Relaxed crystal structures

Ag26HgF27 (Fm-3m), relaxed in r2SCAN:
{"group": "Fm-3m", "cell": {"a": 14.779}, "sites": [["Ag", "24e", 0.3318, 0, 0], ["Ag", "32f", 0.3327, 0.3327, 0.3327], ["Ag", "48h", 0, 0.1693, 0.1693], ["Hg", "4a", 0, 0, 0], ["F", "4b", 0.5, 0.5, 0.5], ["F", "24e", 0.1598, 0, 0], ["F", "32f", 0.1656, 0.1656, 0.1656], ["F", "48i", 0.5, 0.165, 0.165]]}

Ag26CrF27 (Fm-3m), relaxed in r2SCAN:
{"group": "Fm-3m", "cell": {"a": 14.741}, "sites": [["Ag", "24e", 0.3286, 0, 0], ["Ag", "32f", 0.3309, 0.3309, 0.3309], ["Ag", "48h", 0, 0.171, 0.171], ["Cr", "4a", 0, 0, 0], ["F", "4b", 0.5, 0.5, 0.5], ["F", "24e", 0.13, 0, 0], ["F", "32f", 0.1622, 0.1622, 0.1622], ["F", "48i", 0.5, 0.1629, 0.1629]]}

Ag26HgF27 (Fm-3m), relaxed in HSE06:
{"group": "Fm-3m", "cell": {"a": 15.015}, "sites": [["Ag", "24e", 0.3321, 0, 0], ["Ag", "32f", 0.3329, 0.3329, 0.3329], ["Ag", "48h", 0, 0.1687, 0.1687], ["Hg", "4a", 0, 0, 0], ["F", "4b", 0.5, 0.5, 0.5], ["F", "24e", 0.1582, 0, 0], ["F", "32f", 0.166, 0.166, 0.166], ["F", "48i", 0.5, 0.1653, 0.1653]]}

SrAg26F27 (Fm-3m), relaxed in r2SCAN:
{"group": "Fm-3m", "cell": {"a": 14.82}, "sites": [["Ag", "24e", 0.3333, 0, 0], ["Ag", "32f", 0.3325, 0.3325, 0.3325], ["Ag", "48h", 0, 0.1712, 0.1712], ["Sr", "4a", 0, 0, 0], ["F", "4b", 0.5, 0.5, 0.5], ["F", "24e", 0.162, 0, 0], ["F", "32f", 0.1648, 0.1648, 0.1648], ["F", "48i", 0.5, 0.1647, 0.1647]]}

LiAg26F27 (Fm-3m), relaxed in r2SCAN:
{"group": "Fm-3m", "cell": {"a": 14.674}, "sites": [["Li", "4a", 0, 0, 0], ["Ag", "24e", 0.3269, 0, 0], ["Ag", "32f", 0.3333, 0.3333, 0.3333], ["Ag", "48h", 0, 0.1645, 0.1645], ["F", "4b", 0.5, 0.5, 0.5], ["F", "24e", 0.1432, 0, 0], ["F", "32f", 0.167, 0.167, 0.167], ["F", "48i", 0.5, 0.1664, 0.1664]]}

Ag26CuF27 (Fm-3m), relaxed in r2SCAN:
{"group": "Fm-3m", "cell": {"a": 14.704}, "sites": [["Ag", "24e", 0.328, 0, 0], ["Ag", "32f", 0.3327, 0.3327, 0.3327], ["Ag", "48h", 0, 0.1671, 0.1671], ["Cu", "4a", 0, 0, 0], ["F", "4b", 0.5, 0.5, 0.5], ["F", "24e", 0.1392, 0, 0], ["F", "32f", 0.1656, 0.1656, 0.1656], ["F", "48i", 0.5, 0.1652, 0.1652]]}

Ag26ZnF27 (Fm-3m), relaxed in r2SCAN:
{"group": "Fm-3m", "cell": {"a": 14.714}, "sites": [["Ag", "24e", 0.3284, 0, 0], ["Ag", "32f", 0.3326, 0.3326, 0.3326], ["Ag", "48h", 0, 0.1676, 0.1676], ["Zn", "4a", 0, 0, 0], ["F", "4b", 0.5, 0.5, 0.5], ["F", "24e", 0.1389, 0, 0], ["F", "32f", 0.1653, 0.1653, 0.1653], ["F", "48i", 0.5, 0.165, 0.165]]}

Ag26MgF27 (Fm-3m), relaxed in r2SCAN:
{"group": "Fm-3m", "cell": {"a": 14.704}, "sites": [["Ag", "24e", 0.328, 0, 0], ["Ag", "32f", 0.3326, 0.3326, 0.3326], ["Ag", "48h", 0, 0.1672, 0.1672], ["Mg", "4a", 0, 0, 0], ["F", "4b", 0.5, 0.5, 0.5], ["F", "24e", 0.1356, 0, 0], ["F", "32f", 0.1653, 0.1653, 0.1653], ["F", "48i", 0.5, 0.1651, 0.1651]]}
